Relaxed structures: In0.875Ga0.125As/In0.9375Ga0.0625As0.75P0.25 on InAs0.625P0.375(001)

Each layer is strained to the substrate's lattice, and an alloy is one quasirandom cell.

Bulk In0.875Ga0.125As, strained in its (001) plane (16 As, 2 Ga and 14 In atoms), relaxed in r2SCAN+rVV10:
32
Lattice="8.5008 0 0 0 8.5008 0 0 0 12.1081" pbc="T T T"
Ga 4.273 4.269 0.727
In 8.486 4.27 0.729
In 4.268 8.482 0.728
In 8.483 8.478 0.727
As 2.227 4.264 2.151
As 6.279 4.251 2.181
As 2.124 8.494 2.24
As 6.376 0.002 2.27
In 2.143 6.357 3.748
In 2.144 2.149 3.754
In 6.358 2.148 3.762
In 6.358 6.355 3.755
As 4.26 2.125 5.326
As 8.491 2.135 5.298
As 0 6.366 5.268
As 4.25 6.377 5.297
In 4.271 4.269 6.84
In 8.478 4.268 6.832
In 4.27 8.483 6.846
In 8.477 8.482 6.841
As 2.124 4.25 8.324
As 2.133 0.001 8.354
As 6.375 4.347 8.414
As 6.361 8.399 8.444
In 2.149 2.144 9.867
In 6.356 2.14 9.865
In 2.143 6.358 9.867
Ga 6.356 6.353 9.868
As 8.402 6.373 11.264
As 0.002 2.124 11.351
As 4.253 2.224 11.439
As 4.345 6.28 11.352

Bulk In0.9375Ga0.0625As0.75P0.25, strained in its (001) plane (12 As, 1 Ga, 15 In and 4 P atoms), relaxed in r2SCAN+rVV10:
32
Lattice="8.5008 0 0 0 8.5008 0 0 0 12.0091" pbc="T T T"
In 4.275 0.017 0.758
In 8.476 0.011 0.768
In 4.313 4.227 0.816
In 8.436 4.233 0.826
As 2.13 4.259 2.261
As 2.132 8.49 2.264
As 6.369 0.092 2.356
P 6.368 4.157 2.355
Ga 6.37 2.181 3.729
In 2.126 2.132 3.767
In 6.336 6.327 3.767
In 2.171 6.367 3.803
As 4.356 2.151 5.181
As 8.392 2.155 5.176
P 4.262 6.351 5.265
As 8.495 6.354 5.261
In 8.476 0.023 6.714
In 4.276 8.479 6.677
In 8.485 4.235 6.797
In 4.267 4.272 6.762
As 2.134 0.004 8.217
P 2.134 4.249 8.212
P 6.367 4.257 8.238
As 6.366 8.494 8.25
In 2.131 2.176 9.711
In 6.37 2.172 9.71
In 2.125 6.325 9.731
In 6.376 6.328 9.728
As 4.255 2.146 11.244
As 8.496 2.146 11.245
As 4.267 6.351 11.277
As 8.485 6.351 11.278

A superlattice of the two layers (42 As, 5 Ga, 43 In and 6 P atoms), relaxed in r2SCAN:
96
Lattice="8.5008 0 0 0 8.5008 0 0 0 36.1755" pbc="T T T"
In 8.468 0.033 0.721
In 8.487 4.227 0.739
Ga 4.275 4.273 0.701
In 4.281 8.482 0.689
As 2.237 4.223 2.141
As 2.133 0.033 2.207
As 6.271 4.255 2.174
As 6.365 0.003 2.265
In 2.143 6.363 3.692
In 2.158 2.144 3.775
In 6.346 2.151 3.754
In 6.359 6.356 3.75
As 0.013 6.368 5.246
As 4.269 2.125 5.343
As 8.485 2.134 5.288
As 4.237 6.378 5.276
In 4.27 4.279 6.838
In 8.48 4.271 6.82
In 4.269 8.474 6.846
In 8.477 8.48 6.83
As 2.129 0.002 8.35
As 2.121 4.25 8.322
As 6.378 4.348 8.411
As 6.364 8.396 8.44
In 2.147 2.143 9.868
In 6.359 2.137 9.868
In 2.141 6.36 9.862
Ga 6.359 6.353 9.868
As 4.344 6.284 11.345
As 8.403 6.375 11.262
As 0.005 2.119 11.364
As 4.251 2.219 11.444
Ga 4.272 4.276 12.83
In 8.486 4.277 12.839
In 4.262 8.475 12.847
In 8.489 8.467 12.849
As 2.229 4.29 14.26
As 6.276 4.258 14.285
As 2.126 8.464 14.379
As 6.376 8.493 14.384
In 2.143 2.161 15.829
In 6.361 2.15 15.857
In 2.151 6.339 15.928
In 6.354 6.35 15.877
As 4.249 2.134 17.398
As 0.003 2.155 17.374
As 8.474 6.342 17.424
As 4.282 6.361 17.473
In 8.475 0.015 18.916
In 4.276 0.027 18.953
In 4.316 4.215 18.986
In 8.435 4.229 18.988
As 2.129 4.258 20.427
As 2.12 8.494 20.436
As 6.382 0.099 20.531
P 6.371 4.152 20.525
In 2.122 2.135 21.942
Ga 6.374 2.184 21.909
In 6.34 6.327 21.937
In 2.169 6.366 21.972
As 4.354 2.151 23.357
As 8.394 2.157 23.358
P 4.262 6.35 23.437
As 8.496 6.352 23.436
In 8.475 0.021 24.89
In 4.267 4.273 24.943
In 4.276 8.478 24.853
In 8.485 4.237 24.979
As 2.133 0.004 26.394
P 2.131 4.249 26.398
P 6.369 4.257 26.423
As 6.366 8.494 26.427
In 2.125 2.173 27.895
In 6.374 2.169 27.894
In 2.12 6.329 27.914
In 6.379 6.331 27.911
As 4.254 2.145 29.421
As 8.495 2.135 29.443
As 4.265 6.352 29.453
As 8.484 6.361 29.473
In 4.273 0.016 30.943
In 8.474 0.009 31.001
In 4.31 4.228 31
In 8.435 4.235 31.02
As 2.132 4.261 32.449
P 6.362 4.161 32.541
As 2.153 8.486 32.48
As 6.34 0.091 32.571
Ga 6.344 2.197 33.927
In 2.148 2.142 33.967
In 6.314 6.315 33.975
In 2.198 6.352 34.013
As 8.388 2.138 35.327
As 4.355 2.233 35.43
As 8.497 6.374 35.428
P 4.265 6.265 35.528
